Relaxed surfaces of Sb2SiO5 (Cmc21)

Miller indices refer to the conventional cell with roughly a = 18.6 Å, b = 5.8 Å, c = 5.1 Å. A slab's termination, or an adsorbate's site, needn't be the most stable one. Unless it was free, the lattice is the bulk crystal's, which may come from another functional.

A (100) slab (20 O, 8 Sb and 4 Si atoms), relaxed in r2SCAN with the first 12 atoms held:
32
Lattice="4.8575 0 0 0 11.1461 0 0 0 25.9382" pbc="T T F"
O 2.644 1.787 11.685
O 0.215 9.359 11.685
Sb 0.047 4.307 12.361
Sb 2.476 6.839 12.361
O 3.05 4.956 12.495
O 0.621 6.19 12.495
O 0.621 0.617 13.443
O 3.05 10.529 13.443
Sb 2.476 1.266 13.577
Sb 0.047 9.88 13.577
O 0.215 3.786 14.253
O 2.644 7.36 14.253
O 0.67 0.619 7.22
Sb 2.532 1.266 7.161
Sb 0.103 9.88 7.161
O 3.099 10.527 7.22
O 2.651 1.766 9.034
O 0.222 9.38 9.034
O 4.52 0.474 10.36
Si 2.958 0.895 10.373
Si 0.529 10.252 10.373
O 2.091 10.672 10.36
Si 0.529 4.679 15.566
O 2.091 5.099 15.578
O 4.52 6.047 15.578
Si 2.958 6.468 15.566
O 0.222 3.807 16.904
O 2.651 7.339 16.904
O 3.099 4.954 18.718
O 0.67 6.192 18.718
Sb 0.103 4.307 18.777
Sb 2.532 6.839 18.777
